Relaxed surfaces of YAg2In (Fm-3m)

Miller indices refer to the conventional cell with roughly a = 6.9 Å. A slab's termination, or an adsorbate's site, needn't be the most stable one. Unless it was free, the lattice is the bulk crystal's, which may come from another functional.

A (110) slab (8 Ag, 4 In and 4 Y atoms), relaxed in r2SCAN:
16
Lattice="4.9159 0 0 0 6.9521 0 0 0 22.6738" pbc="T T F"
Y 0 0 7.63
Ag 2.458 1.838 7.553
Ag 2.458 5.114 7.553
In 0 3.476 7.73
In 2.458 0 10.092
Ag 0 1.678 10.141
Y 2.458 3.476 10.05
Ag 0 5.274 10.141
Ag 2.458 1.798 12.533
Ag 2.458 5.154 12.533
Y 0 0 12.623
In 0 3.476 12.581
In 2.458 0 14.944
Y 2.458 3.476 15.044
Ag 0 1.638 15.12
Ag 0 5.314 15.12

A (110) slab with H added as an adsorbate (16 Ag, 1 H, 8 In and 8 Y atoms), relaxed in r2SCAN with the first 16 atoms held:
33
Lattice="4.9159 6.9521 0 -4.9159 6.9521 0 0 0 22.6738" pbc="T T F"
Ag -2.458 5.114 6.303
Ag 2.458 5.114 6.303
Ag -2.458 8.79 6.303
Ag 2.458 8.79 6.303
Y 0 0 6.38
Y 0 6.952 6.38
In 0 3.476 6.48
In 0 10.428 6.48
Y -2.458 3.476 8.8
Y 2.458 3.476 8.8
In -2.458 6.952 8.842
In 2.458 6.952 8.842
Ag 0 1.678 8.891
Ag 0 5.274 8.891
Ag 0 8.63 8.891
Ag 0 12.226 8.891
In 0 3.476 11.175
In 0 10.429 11.243
Ag -2.553 5.176 11.288
Ag 2.553 5.176 11.288
Ag -2.362 8.729 11.289
Ag 2.362 8.729 11.289
Y 0 0.106 11.483
Y 0 6.846 11.484
Y -1.987 3.477 13.73
Y 1.987 3.477 13.73
In -2.458 6.953 13.701
In 2.458 6.953 13.701
Ag 0 8.954 13.756
Ag 0 11.904 13.756
Ag 0 1.052 14.375
Ag 0 5.901 14.375
H 0 3.48 14.799

A (110) slab with H added as an adsorbate (16 Ag, 1 H, 8 In and 8 Y atoms), relaxed in r2SCAN with the first 16 atoms held:
33
Lattice="4.9159 6.9521 0 -4.9159 6.9521 0 0 0 22.6738" pbc="T T F"
Ag -2.458 5.114 6.303
Ag 2.458 5.114 6.303
Ag -2.458 8.79 6.303
Ag 2.458 8.79 6.303
Y 0 0 6.38
Y 0 6.952 6.38
In 0 3.476 6.48
In 0 10.428 6.48
Y -2.458 3.476 8.8
Y 2.458 3.476 8.8
In -2.458 6.952 8.842
In 2.458 6.952 8.842
Ag 0 1.678 8.891
Ag 0 5.274 8.891
Ag 0 8.63 8.891
Ag 0 12.226 8.891
In 0.012 3.459 11.24
In 0.013 10.431 11.184
Ag -2.351 5.154 11.313
Ag 2.383 5.151 11.313
Ag -2.53 8.734 11.278
Ag 2.564 8.728 11.276
Y 0.015 7.062 11.501
Y 0.017 13.813 11.452
Ag 0.021 4.875 13.746
In -2.478 6.956 13.684
In 2.518 6.952 13.683
Y -1.962 10.367 13.75
Y 2 10.366 13.743
Ag 0.02 1.94 13.776
Ag 0.022 12.749 14.349
Ag 0.022 7.823 14.407
H 0.022 10.868 14.832

A (110) slab (16 Ag, 8 In and 8 Y atoms), relaxed in r2SCAN with the first 16 atoms held:
32
Lattice="4.9159 6.9521 0 -4.9159 6.9521 0 0 0 22.6738" pbc="T T F"
Ag -2.458 5.114 6.303
Ag 2.458 5.114 6.303
Ag -2.458 8.79 6.303
Ag 2.458 8.79 6.303
Y 0 0 6.38
Y 0 6.952 6.38
In 0 3.476 6.48
In 0 10.428 6.48
Y -2.458 3.476 8.8
Y 2.458 3.476 8.8
In -2.458 6.952 8.842
In 2.458 6.952 8.842
Ag 0 1.678 8.891
Ag 0 5.274 8.891
Ag 0 8.63 8.891
Ag 0 12.226 8.891
In -0.002 3.475 11.249
In -0.001 10.428 11.203
Ag -2.374 5.174 11.277
Ag 2.37 5.173 11.278
Ag -2.547 8.73 11.277
Ag 2.542 8.729 11.276
Y -0.002 7.054 11.47
Y -0.002 13.8 11.47
In -2.456 6.95 13.712
In 2.458 6.95 13.712
Y -2.123 10.426 13.741
Y 2.128 10.426 13.741
Ag 0.003 1.965 13.753
Ag 0.003 4.981 13.757
Ag 0.001 8.09 14.312
Ag 0.001 12.745 14.304

A (110) slab with CO added as an adsorbate (16 Ag, 1 C, 8 In, 1 O and 8 Y atoms), relaxed in r2SCAN with the first 16 atoms held:
34
Lattice="4.9159 6.9521 0 -4.9159 6.9521 0 0 0 22.6738" pbc="T T F"
Ag -2.458 5.114 6.303
Ag 2.458 5.114 6.303
Ag -2.458 8.79 6.303
Ag 2.458 8.79 6.303
Y 0 0 6.38
Y 0 6.952 6.38
In 0 3.476 6.48
In 0 10.428 6.48
Y -2.458 3.476 8.8
Y 2.458 3.476 8.8
In -2.458 6.952 8.842
In 2.458 6.952 8.842
Ag 0 1.678 8.891
Ag 0 5.274 8.891
Ag 0 8.63 8.891
Ag 0 12.226 8.891
In 0.014 3.477 11.24
In 0.024 10.427 11.198
Ag -2.382 5.131 11.299
Ag 2.391 5.146 11.284
Ag -2.525 8.761 11.286
Ag 2.534 8.776 11.301
Y 0.005 7.04 11.46
Y 0.005 13.816 11.464
In 2.421 6.949 13.641
In -2.495 6.961 13.64
Ag 0.015 1.957 13.723
Ag 0.013 5.001 13.724
Y -2.014 10.433 13.795
Y 2.125 10.431 13.887
Ag -0.055 8.02 14.318
Ag -0.055 12.849 14.331
C -0.105 10.442 15.059
O 0.935 10.443 15.764

A (110) slab (12 Ag, 6 In and 6 Y atoms), relaxed in r2SCAN:
24
Lattice="4.9159 0 0 0 6.9521 0 0 0 27.5897" pbc="T T F"
Y 0 0 7.598
Ag 2.458 1.852 7.613
Ag 2.458 5.1 7.613
In 0 3.476 7.69
In 2.458 0 10.076
Ag 0 1.686 10.09
Y 2.458 3.476 10.123
Ag 0 5.266 10.09
In 0 3.476 12.543
Y 0 0 12.562
Ag 2.458 1.722 12.574
Ag 2.458 5.23 12.574
In 2.458 0 15.047
Ag 0 1.754 15.016
Y 2.458 3.476 15.027
Ag 0 5.198 15.016
Y 0 0 17.467
Ag 2.458 1.79 17.5
In 0 3.476 17.514
Ag 2.458 5.162 17.5
In 2.458 0 19.9
Ag 0 1.624 19.977
Y 2.458 3.476 19.992
Ag 0 5.328 19.977

A (111) slab (8 Ag, 4 In and 4 Y atoms), relaxed in r2SCAN with the first 6 atoms held:
16
Lattice="4.9159 0 0 -2.4579 4.2573 0 0 0 30.3518" pbc="T T F"
In 2.458 1.419 12.667
Ag 0 0 13.671
Y 0 2.838 14.674
Ag 2.458 1.419 15.678
In 0 0 16.681
Ag 0 2.838 17.685
Ag 0 0 7.8
Ag 2.458 1.419 8.584
In 0 2.838 8.762
Y 0 0 10.615
Ag 0 2.838 11.688
Y 2.458 1.419 18.737
Ag 0 0 19.622
In 0 2.838 20.745
Ag 2.458 1.419 21.847
Y 0 0 22.55

A (100) slab (10 Ag, 5 In and 5 Y atoms), relaxed in r2SCAN with the first 8 atoms held:
20
Lattice="4.9159 0 0 0 4.9159 0 0 0 30.9422" pbc="T T F"
Y 0 0 12.864
In 2.458 2.458 12.864
Ag 2.458 0 14.602
Ag 0 2.458 14.602
In 0 0 16.34
Y 2.458 2.458 16.34
Ag 2.458 0 18.078
Ag 0 2.458 18.078
Ag 2.458 0 7.691
Ag 0 2.458 7.691
In 0 0 9.296
Y 2.458 2.458 9.454
Ag 2.458 0 11.149
Ag 0 2.458 11.149
Y 0 0 19.785
In 2.458 2.458 19.826
Ag 2.458 0 21.589
Ag 0 2.458 21.589
In 0 0 23.257
Y 2.458 2.458 23.325

A (311) slab (28 Ag, 14 In and 14 Y atoms), relaxed in r2SCAN:
56
Lattice="4.9159 0 0 0 16.3041 0 0 0 29.973" pbc="T T F"
Y 0 0.192 8.029
Ag 2.458 5.958 8.314
Ag 0 13.405 8.396
In 0 10.408 8.7
In 2.458 2.188 8.785
Ag 0 7.453 8.912
Ag 2.458 15.119 9.074
Ag 2.458 8.975 9.217
Y 0 4.45 9.598
Y 2.458 12.149 9.653
Ag 0 1.686 10.496
In 0 14.835 10.874
In 2.458 6.584 10.967
Ag 2.458 3.609 11.348
Ag 0 11.853 11.388
Y 0 8.877 11.598
Y 2.458 0.587 11.798
Ag 2.458 13.876 12.175
Ag 0 5.88 12.356
In 2.458 11.08 12.932
In 0 3.01 13.034
Ag 0 0.06 13.444
Ag 2.458 8.199 13.372
Y 0 13.35 13.916
Y 2.458 5.172 13.968
Ag 0 10.29 14.34
Ag 2.458 2.17 14.428
In 0 7.411 14.986
In 2.458 15.563 14.986
Ag 2.458 12.652 15.545
Ag 0 4.532 15.633
Y 2.458 9.65 16.005
Y 0 1.472 16.057
Ag 0 14.762 16.529
Ag 2.458 6.623 16.601
In 0 11.812 16.939
In 2.458 3.742 17.041
Ag 0 8.942 17.617
Ag 2.458 0.946 17.798
Y 2.458 14.235 18.175
Y 0 5.945 18.375
Ag 0 2.969 18.585
Ag 2.458 11.213 18.625
In 2.458 8.238 19.006
In 0 16.291 19.099
Ag 0 13.136 19.477
Y 2.458 2.672 20.32
Y 0 10.372 20.375
Ag 2.458 5.847 20.756
Ag 2.458 16.007 20.899
Ag 0 7.369 21.061
In 2.458 12.634 21.188
In 0 4.414 21.273
Ag 0 1.417 21.577
Ag 2.458 8.864 21.659
Y 0 14.63 21.944

A (331) slab (28 Ag, 14 In and 14 Y atoms), relaxed in r2SCAN with the first 22 atoms held:
56
Lattice="9.8318 0 0 2.4579 10.7139 0 0 0 26.4645" pbc="T T F"
In 2.458 0.564 11.239
In 7.374 0.564 11.239
Ag 2.458 9.586 11.637
Ag 7.374 9.586 11.637
Y 4.916 7.894 12.036
Y 9.832 7.894 12.036
Ag 2.458 6.203 12.435
Ag 7.374 6.203 12.435
In 4.916 4.511 12.833
In 9.832 4.511 12.833
Ag 2.458 2.819 13.232
Ag 7.374 2.819 13.232
Y 4.916 1.128 13.631
Y 9.832 1.128 13.631
Ag 4.916 10.15 14.03
Ag 9.832 10.15 14.03
In 2.458 8.458 14.428
In 7.374 8.458 14.428
Ag 4.916 6.767 14.827
Ag 9.832 6.767 14.827
Y 2.458 5.075 15.226
Y 7.374 5.075 15.226
Ag 7.377 5.027 7.835
In 4.948 3.309 8.25
In 9.805 3.314 8.253
Ag 2.464 1.782 8.533
Ag 7.375 1.767 8.547
Y 0.017 0.045 8.847
Y 4.904 0.034 8.852
Ag 4.925 6.01 9.193
Ag 9.828 6.02 9.185
Ag 4.916 8.984 9.245
Ag 9.835 9.018 9.258
In 2.458 7.416 9.678
In 7.378 7.442 9.66
Y 2.458 4.187 10.267
Y 7.376 4.071 10.474
Ag 4.867 2.271 10.935
Ag 9.879 2.265 10.934
Ag 4.894 3.42 15.505
Ag 9.858 3.403 15.522
In 2.479 1.719 15.831
In 7.357 1.626 15.998
Ag 0.055 0.033 16.634
Ag 7.304 10.634 16.636
Y 9.862 9.082 16.839
Y 4.868 9.007 16.871
Ag 7.38 7.381 17.199
Ag 2.427 7.251 17.282
In 4.831 5.678 17.548
In 9.869 5.696 17.551
Ag 2.423 3.972 18.071
Y 5.179 2.484 18.214
Y 9.486 2.533 18.255
Ag 7.339 4.731 18.39
Ag 2.387 1.077 18.456

A (211) slab (16 Ag, 8 In and 8 Y atoms), relaxed in r2SCAN with the first 16 atoms held:
32
Lattice="4.9159 0 0 0 12.0414 0 0 0 25.2337" pbc="T T F"
Ag 0 1.003 10.488
Y 0 4.014 10.488
Ag 0 7.024 10.488
In 0 10.035 10.488
Y 2.458 0 11.907
Ag 2.458 3.01 11.907
In 2.458 6.021 11.907
Ag 2.458 9.031 11.907
In 0 2.007 13.326
Ag 0 5.017 13.326
Y 0 8.028 13.326
Ag 0 11.038 13.326
Ag 2.458 1.003 14.745
Y 2.458 4.014 14.745
Ag 2.458 7.024 14.745
In 2.458 10.035 14.745
Ag 0 3.059 7.772
In 0 6.001 7.751
Y 0 11.993 7.766
Ag 0 8.963 7.853
Ag 2.458 4.591 8.149
In 2.458 1.791 8.931
Ag 2.458 10.716 8.86
Y 2.458 7.695 8.98
Y 0 0.332 16.253
In 0 6.236 16.303
Ag 0 9.353 16.374
Ag 0 3.436 17.084
Ag 2.458 11.106 17.38
In 2.458 2.027 17.483
Ag 2.458 4.968 17.462
Y 2.458 8.076 17.467
